Relaxed point defects in K4Bi3SbO12 (R3)

Each is one defect in a periodic cell, named by the atoms that it adds and removes. Nearby atoms may have rearranged, and its site needn't be the most stable one. Unless it was free, the lattice is the bulk crystal's, which may come from another functional.

Sb in place of one K atom (Bi9K11O36Sb4, charge +2), loosely relaxed in r2SCAN:
60
Lattice="-8.4272 -4.8655 0 -8.4272 4.8655 0 0 3.2436 -12.192" pbc="T T T"
K -11.232 0.03 -11.87
K -5.594 -0.021 -11.799
K -8.46 4.859 -11.844
O -9.05 0.046 -10.341
O -12.384 1.875 -10.342
O -9.495 2.913 -10.346
O -3.848 2.962 -10.333
O -6.218 4.917 -10.347
O -9.591 6.767 -10.344
O -6.727 1.852 -10.179
O -15.101 2.977 -10.182
O -11.882 4.899 -10.172
Bi -8.482 -1.608 -9.2
Bi -11.224 3.184 -9.201
Bi -5.575 3.285 -9.208
Bi -14.023 1.599 -9.032
Bi -8.466 1.603 -9.034
Bi -2.811 1.663 -9.026
O -7.853 -0.054 -7.868
O -15.964 1.604 -7.925
O -10.164 1.941 -7.856
O -4.56 1.957 -7.868
O -12.881 2.951 -7.866
O -7.495 3.295 -7.932
O -10.253 4.837 -7.924
O -5.043 4.823 -7.857
O -1.658 2.952 -7.849
Sb -8.428 4.865 -6.942
K -11.246 -0.001 -6.426
K -5.619 -0.003 -6.447
K -8.406 -1.604 -5.513
K -11.258 3.248 -5.507
K -5.622 3.22 -5.513
O -15.287 0.374 -4.391
O -1.094 1.177 -4.407
O -8.883 3.33 -4.41
O -11.821 -1.491 -4.207
O -6.16 -1.498 -4.213
O -9.659 0.257 -4.209
O -4.056 0.283 -4.228
O -6.642 1.219 -4.222
O -12.243 1.256 -4.193
Bi -8.427 1.618 -3.163
Bi -2.811 1.625 -3.172
Sb -8.429 4.867 -3.155
Bi -14.042 1.626 -3.145
Sb -11.24 0.002 -2.951
Sb -5.62 0.002 -2.956
O -7.351 -3.645 -1.975
O -1.609 0.312 -1.998
O -7.911 3.319 -1.987
O -10.668 -1.59 -1.885
O -12.894 0.307 -1.862
O -7.254 0.362 -1.852
O -4.486 1.235 -1.86
O -10.141 1.283 -1.875
O -5.125 -1.591 -1.837
K -8.38 -1.653 -0.59
K -5.674 3.21 -0.593
K -11.23 3.318 -0.594

Sb in place of one K atom (Bi9K11O36Sb4, charge +5, atomic moments summing to 0.9 μB), loosely relaxed in r2SCAN:
60
Lattice="-8.4272 -4.8655 0 -8.4272 4.8655 0 0 3.2436 -12.192" pbc="T T T"
K -11.321 0.141 -11.615
K -8.516 4.721 -11.603
K -5.435 -0.005 -11.509
O -9.021 0.076 -10.294
O -12.503 1.948 -10.267
O -9.575 2.832 -10.265
O -3.812 2.872 -10.294
O -6.196 4.899 -10.294
O -9.571 6.765 -10.272
O -6.753 1.881 -10.08
O -15.119 2.957 -10.044
O -11.797 4.871 -9.993
Bi -5.515 3.27 -9.18
Bi -8.511 -1.566 -9.147
Bi -11.271 3.107 -9.075
Bi -14.079 1.546 -8.906
Bi -8.482 1.63 -8.931
Bi -2.746 1.654 -8.905
O -7.828 -0.026 -7.814
O -4.52 1.955 -7.8
O -1.65 3.02 -7.776
O -7.51 3.354 -7.801
O -4.994 4.771 -7.801
O -7.616 6.353 -7.814
O -10.188 1.898 -7.746
O -12.921 2.877 -7.729
O -10.184 4.822 -7.723
Sb -8.424 4.815 -6.792
K -5.586 0.011 -6.486
K -11.262 -0.011 -6.359
K -8.223 -1.409 -5.601
K -5.623 3.099 -5.579
K -11.409 3.288 -5.526
O -0.821 1.157 -5.252
O -8.823 3.501 -5.227
O -7.059 5.367 -5.25
O -6.036 -1.484 -4.154
O -4.122 0.399 -4.173
O -6.685 1.125 -4.18
O -11.944 -1.413 -4.083
O -9.694 0.132 -4.108
O -12.171 1.282 -4.091
Sb -8.418 4.827 -3.79
Bi -8.431 1.41 -3.091
Bi -3.008 1.74 -3.054
Bi -13.886 1.736 -3.032
Sb -5.626 0.006 -2.857
Sb -11.253 0.012 -2.819
O -1.561 0.3 -2.656
O -15.816 1.134 -2.569
O -7.938 3.357 -2.567
O -10.668 -1.605 -1.785
O -12.921 0.324 -1.758
O -10.13 1.314 -1.802
O -5.115 -1.56 -1.699
O -7.257 0.327 -1.743
O -4.523 1.233 -1.715
K -2.651 -1.343 -0.55
K -8.287 -1.858 -0.512
K -5.889 3.245 -0.486

Sb in place of one K atom (Bi9K11O36Sb4, charge +3, atomic moments summing to 0.8 μB), loosely relaxed in r2SCAN:
60
Lattice="-8.4272 -4.8655 0 -8.4272 4.8655 0 0 3.2436 -12.192" pbc="T T T"
K -11.306 0.09 -11.805
K -5.517 -0.03 -11.695
K -8.5 4.756 -11.689
O -9.081 0.043 -10.303
O -12.439 1.895 -10.292
O -9.55 2.869 -10.28
O -3.856 2.919 -10.317
O -6.227 4.904 -10.328
O -9.601 6.726 -10.294
O -15.136 2.941 -10.159
O -6.769 1.863 -10.134
O -11.868 4.875 -10.065
Bi -8.508 -1.61 -9.179
Bi -5.576 3.277 -9.197
Bi -11.26 3.138 -9.11
Bi -14.062 1.577 -8.979
Bi -8.496 1.591 -8.974
Bi -2.817 1.66 -8.968
O -7.831 -0.063 -7.854
O -7.544 3.32 -7.863
O -10.183 1.906 -7.773
O -4.576 1.963 -7.833
O -12.913 2.906 -7.783
O -1.678 2.975 -7.819
O -10.268 4.813 -7.773
O -5.053 4.791 -7.834
O -7.571 6.439 -7.835
Sb -8.474 4.802 -6.865
K -5.596 0.004 -6.453
K -11.303 -0.032 -6.39
K -8.283 -1.5 -5.599
K -11.309 3.225 -5.501
K -5.684 3.191 -5.509
O -8.711 3.755 -5.161
O -15.197 0.548 -4.554
O -1.099 1.385 -4.562
O -4.056 0.322 -4.253
O -6.114 -1.478 -4.155
O -11.91 -1.446 -4.153
O -9.685 0.228 -4.199
O -6.645 1.152 -4.193
O -12.176 1.3 -4.094
Sb -8.4 5.008 -3.47
Bi -2.808 1.661 -3.224
Bi -8.388 1.399 -3.086
Bi -14.002 1.641 -3.115
Sb -11.264 -0.017 -2.886
Sb -5.536 -0.016 -2.912
O -7.931 3.33 -2.51
O -1.592 0.196 -2.301
O -7.378 -3.692 -2.085
O -10.595 -1.618 -1.903
O -5.07 -1.603 -1.786
O -12.906 0.284 -1.803
O -7.172 0.345 -1.758
O -10.088 1.222 -1.805
O -4.433 1.248 -1.849
K -5.853 3.196 -0.653
K -11.143 3.386 -0.583
K -8.33 -1.748 -0.519

Sb in place of one K atom (Bi9K11O36Sb4, charge +1, atomic moments summing to 0.8 μB), loosely relaxed in r2SCAN:
60
Lattice="-8.4272 -4.8655 0 -8.4272 4.8655 0 0 3.2436 -12.192" pbc="T T T"
K -11.231 0.017 -11.853
K -5.601 -0.009 -11.775
K -8.45 4.862 -11.809
O -9.049 0.043 -10.371
O -12.384 1.873 -10.376
O -9.493 2.896 -10.387
O -3.85 2.96 -10.369
O -6.205 4.938 -10.382
O -9.596 6.777 -10.375
O -6.746 1.866 -10.229
O -15.096 2.982 -10.213
O -11.862 4.897 -10.222
Bi -8.483 -1.608 -9.231
Bi -11.218 3.181 -9.24
Bi -5.578 3.289 -9.247
Bi -14.013 1.61 -9.051
Bi -8.467 1.594 -9.051
Bi -2.821 1.665 -9.041
O -7.502 3.314 -7.963
O -10.231 4.825 -7.958
O -7.552 6.444 -7.963
O -7.842 -0.072 -7.881
O -10.178 1.929 -7.874
O -4.582 1.963 -7.881
O -12.875 2.972 -7.884
O -1.649 2.958 -7.859
O -5.043 4.831 -7.871
Sb -8.429 4.861 -7.012
K -5.618 0 -6.466
K -11.249 -0.007 -6.448
K -8.414 -1.616 -5.542
K -11.243 3.248 -5.542
K -5.632 3.23 -5.545
O -15.267 0.337 -4.314
O -1.073 1.21 -4.326
O -8.925 3.328 -4.325
O -11.832 -1.493 -4.193
O -6.173 -1.504 -4.204
O -9.652 0.25 -4.194
O -4.047 0.272 -4.218
O -6.642 1.23 -4.21
O -12.241 1.267 -4.181
Bi -14.043 1.626 -3.118
Bi -8.426 1.619 -3.13
Bi -2.813 1.623 -3.144
Sb -8.427 4.866 -3.092
Sb -5.621 0.001 -2.959
Sb -11.24 0.003 -2.947
O -1.623 0.303 -1.951
O -7.351 -3.627 -1.927
O -10.675 -1.586 -1.871
O -4.504 1.245 -1.857
O -10.141 1.272 -1.857
O -7.896 3.312 -1.935
O -5.107 -1.582 -1.836
O -12.886 0.312 -1.847
O -7.254 0.342 -1.848
K -8.397 -1.64 -0.541
K -5.651 3.223 -0.546
K -11.231 3.291 -0.543

One interstitial K atom (Bi21K29O84Sb7, charge +1), relaxed in r2SCAN:
141
Lattice="-11.2363 -9.7309 0 2.8091 -14.5964 0 -2.8091 -8.1091 12.192" pbc="T T T"
K -5.618 -9.736 0.024
K -8.428 -17.843 0.429
K -2.817 -17.804 0.432
K -5.635 -13.106 0.428
K 0.039 -12.987 0.432
K -2.689 -8.059 0.432
K -8.529 -8.033 0.431
K -0.027 -3.273 0.433
O -8.977 -22.67 1.802
O -6.78 -20.768 1.805
O -9.495 -19.795 1.815
O -3.886 -19.797 1.809
O -6.201 -17.789 1.814
O -0.592 -17.801 1.805
O -9.584 -15.937 1.814
O -3.969 -15.902 1.8
O 1.669 -15.939 1.804
O -6.714 -14.95 1.807
O -1.075 -14.913 1.804
O -9.004 -12.93 1.811
O -3.429 -12.893 1.835
O -1.155 -11.065 1.811
O -9.451 -10.049 1.835
O -0.548 -8.073 1.806
O -3.974 -6.252 1.834
O -1.1 -5.22 1.8
O -6.684 -11.108 1.941
O -3.893 -9.968 1.94
O -6.27 -8.12 1.938
Bi -8.417 -24.338 2.957
Bi -5.621 -19.45 2.961
Bi -8.435 -14.606 2.962
Bi -2.805 -14.583 2.956
Bi 0.014 -9.735 2.963
Bi -2.823 -4.868 2.958
Bi -8.421 -21.089 3.128
Bi -5.617 -16.212 3.128
Bi 0.001 -16.218 3.117
Bi -0.006 -6.491 3.127
Bi -8.427 -11.375 3.153
Bi -2.791 -11.344 3.152
Bi -5.617 -9.733 3.191
Bi -5.635 -6.475 3.151
O -7.831 -22.758 4.268
O -10.155 -20.767 4.276
O -4.558 -20.745 4.284
O -7.271 -19.756 4.28
O -1.672 -19.723 4.275
O -10.663 -17.883 4.28
O -5.026 -17.875 4.274
O 0.587 -17.884 4.263
O -7.346 -15.883 4.281
O -1.735 -15.892 4.263
O -10.097 -14.88 4.274
O -4.464 -14.869 4.269
O 1.151 -14.878 4.263
O -7.847 -13.039 4.287
O -2.199 -13.019 4.273
O -10.173 -11.048 4.274
O -1.639 -10.011 4.286
O -1.746 -6.164 4.269
O -4.475 -11.019 4.401
O -7.305 -10.076 4.399
O -5.074 -8.097 4.398
K -8.427 -17.841 5.598
K -5.623 -22.689 5.683
K -2.808 -17.821 5.675
K -11.248 -12.985 5.675
K -5.628 -12.992 5.684
K 0.015 -12.983 5.675
K -2.791 -8.111 5.682
K -8.423 -24.345 6.564
K -11.244 -19.467 6.565
K -5.609 -19.47 6.563
K -0.016 -19.456 6.564
K -8.427 -14.592 6.566
K -2.796 -14.584 6.565
K -5.617 -9.734 6.665
O -8.967 -19.388 7.896
O -6.816 -17.537 7.897
O -9.494 -16.601 7.896
O -9.442 -26.317 8.001
O -6.198 -24.22 7.991
O -9.633 -22.469 7.986
O -4.028 -22.443 7.988
O -6.623 -21.461 7.984
O -1.019 -21.448 7.99
O -3.388 -19.343 7.993
O -12.463 -17.594 7.984
O -1.212 -17.587 8
O -3.816 -16.571 7.988
O -11.831 -14.485 7.987
O -6.194 -14.47 7.986
O -0.579 -14.485 8.001
O -9.644 -12.727 7.992
O -4.019 -12.721 7.992
O -6.642 -11.732 7.989
O -1.012 -11.723 7.993
O -3.374 -9.619 7.988
Bi -11.234 -25.95 9.091
Bi -5.62 -25.955 9.081
Bi -8.412 -21.1 9.055
Bi -2.811 -21.081 9.079
Sb -8.426 -17.842 9.052
Bi -11.254 -16.227 9.055
Bi -5.613 -16.2 9.057
Bi -2.805 -11.354 9.082
Sb -8.428 -27.583 9.224
Sb -11.228 -22.705 9.224
Sb -5.613 -22.717 9.225
Sb -2.813 -17.834 9.224
Sb -5.612 -12.967 9.227
Sb -2.819 -8.109 9.225
O -7.826 -19.385 10.234
O -10.061 -17.592 10.234
O -7.391 -16.553 10.236
O -10.056 -27.255 10.344
O -7.316 -26.352 10.348
O -10.696 -24.278 10.345
O -5.084 -24.293 10.337
O -7.251 -22.379 10.337
O -1.639 -22.374 10.337
O -4.505 -21.483 10.344
O -10.12 -21.423 10.32
O -2.306 -19.414 10.348
O -4.477 -17.517 10.321
O -12.942 -16.593 10.338
O -1.715 -16.589 10.346
O -10.679 -14.586 10.32
O -5.087 -14.554 10.34
O -7.235 -12.624 10.346
O -1.612 -12.624 10.349
O -4.512 -11.721 10.339
O -2.306 -9.686 10.345
K -11.272 -29.179 11.677
K -8.42 -24.37 11.678
K -2.808 -24.324 11.685
K -11.354 -19.519 11.677
K -5.51 -19.537 11.678
K -2.776 -14.575 11.677
K -8.413 -14.469 11.681

Bi in place of one Sb atom (Bi22K28O84Sb6, charge -1, atomic moments summing to 0.8 μB), relaxed in r2SCAN:
140
Lattice="-11.2363 -9.7309 0 2.8091 -14.5964 0 -2.8091 -8.1091 12.192" pbc="T T T"
K -8.428 -17.838 0.405
K -2.814 -17.843 0.405
K -5.618 -12.977 0.405
K -0.031 -12.964 0.411
K -8.403 -8.091 0.411
K -2.811 -8.11 0.423
K 0.001 -3.277 0.411
O -9.036 -22.662 1.813
O -6.77 -20.808 1.811
O -9.501 -19.775 1.817
O -3.881 -19.783 1.815
O -6.217 -17.796 1.816
O -0.6 -17.801 1.817
O 1.668 -15.955 1.812
O -9.576 -15.943 1.814
O -3.956 -15.947 1.814
O -6.687 -14.914 1.815
O -1.07 -14.92 1.812
O -9.021 -12.929 1.812
O -3.404 -12.932 1.816
O -6.76 -11.079 1.816
O -1.15 -11.071 1.82
O -9.492 -10.039 1.813
O -3.878 -10.048 1.825
O -6.206 -8.067 1.821
O -0.599 -8.066 1.825
O -3.955 -6.216 1.824
O -1.076 -5.192 1.821
Bi -8.43 -24.328 2.953
Bi -5.622 -19.463 2.959
Bi -8.428 -14.596 2.959
Bi -2.81 -14.6 2.959
Bi -5.619 -9.734 2.968
Bi -0.001 -9.73 2.968
Bi -2.813 -4.867 2.968
Bi -8.433 -21.084 3.123
Bi -5.62 -16.219 3.129
Bi 0.001 -16.223 3.123
Bi -8.427 -11.35 3.123
Bi -2.811 -11.356 3.133
Bi -5.621 -6.486 3.133
Bi 0.002 -6.488 3.133
O -7.846 -22.75 4.272
O -10.163 -20.76 4.281
O -4.553 -20.764 4.276
O -7.285 -19.744 4.274
O -1.664 -19.744 4.285
O -10.649 -17.883 4.284
O -5.036 -17.886 4.278
O 0.585 -17.884 4.28
O -7.355 -15.891 4.278
O -1.735 -15.899 4.273
O -10.088 -14.872 4.277
O -4.468 -14.882 4.279
O 1.149 -14.882 4.273
O -7.839 -13.016 4.273
O -2.218 -13.023 4.276
O -10.163 -11.026 4.272
O -4.545 -11.031 4.284
O -7.28 -10.015 4.282
O -1.66 -10.019 4.284
O -5.038 -8.153 4.283
O -1.734 -6.16 4.282
K -5.627 -22.709 5.665
K -8.426 -17.837 5.675
K -2.814 -17.84 5.676
K -11.236 -12.967 5.666
K -5.618 -12.979 5.675
K 0.004 -12.979 5.666
K -2.81 -8.109 5.657
K -8.429 -24.328 6.567
K -11.253 -19.477 6.583
K -5.637 -19.48 6.563
K 0.02 -19.469 6.582
K -8.435 -14.575 6.563
K -2.788 -14.605 6.563
K -5.625 -9.713 6.583
O -1.148 -21.436 7.903
O -12.377 -17.479 7.903
O -3.335 -9.737 7.903
O -9.435 -26.308 7.985
O -6.21 -24.21 7.984
O -9.641 -22.465 7.984
O -4.067 -22.443 7.984
O -6.663 -21.456 7.977
O -9.012 -19.342 7.988
O -3.44 -19.302 7.992
O -6.81 -17.612 7.998
O -1.218 -17.594 7.988
O -9.379 -16.565 7.991
O -3.817 -16.553 8
O -11.788 -14.451 7.985
O -6.231 -14.491 7.999
O -0.562 -14.503 7.977
O -4.04 -12.79 7.99
O -9.634 -12.697 7.977
O -1.005 -11.76 7.986
O -6.628 -11.72 7.988
Bi -11.229 -25.961 9.077
Bi -5.614 -25.937 9.077
Bi -8.443 -21.086 9.077
Bi -2.876 -21.048 9.071
Bi -11.172 -16.179 9.071
Bi -5.619 -16.219 9.087
Bi -2.811 -11.43 9.071
Sb -8.41 -27.551 9.218
Sb -11.229 -22.732 9.218
Sb -5.647 -22.701 9.217
Sb -8.409 -17.847 9.224
Sb -2.814 -17.82 9.225
Sb -5.635 -12.989 9.224
Bi -2.813 -8.109 9.22
O -10.052 -27.261 10.332
O -7.332 -26.287 10.329
O -10.671 -24.298 10.328
O -5.076 -24.268 10.331
O -7.282 -22.4 10.328
O -10.157 -21.456 10.332
O -4.589 -21.415 10.324
O -7.885 -19.429 10.336
O -2.283 -19.395 10.327
O -10.037 -17.52 10.328
O -4.437 -17.498 10.35
O -7.318 -16.604 10.349
O -1.705 -16.578 10.337
O -5.103 -14.556 10.348
O -10.635 -14.513 10.325
O -7.266 -12.652 10.336
O -1.635 -12.729 10.324
O -4.538 -11.745 10.33
O -1.74 -22.316 10.382
O -12.837 -16.537 10.383
O -2.284 -9.81 10.381
K -11.255 -29.188 11.697
K -8.428 -24.328 11.708
K -2.805 -24.348 11.698
K -11.225 -19.448 11.697
K -5.627 -19.432 11.706
K -8.398 -14.605 11.705
K -2.833 -14.62 11.705
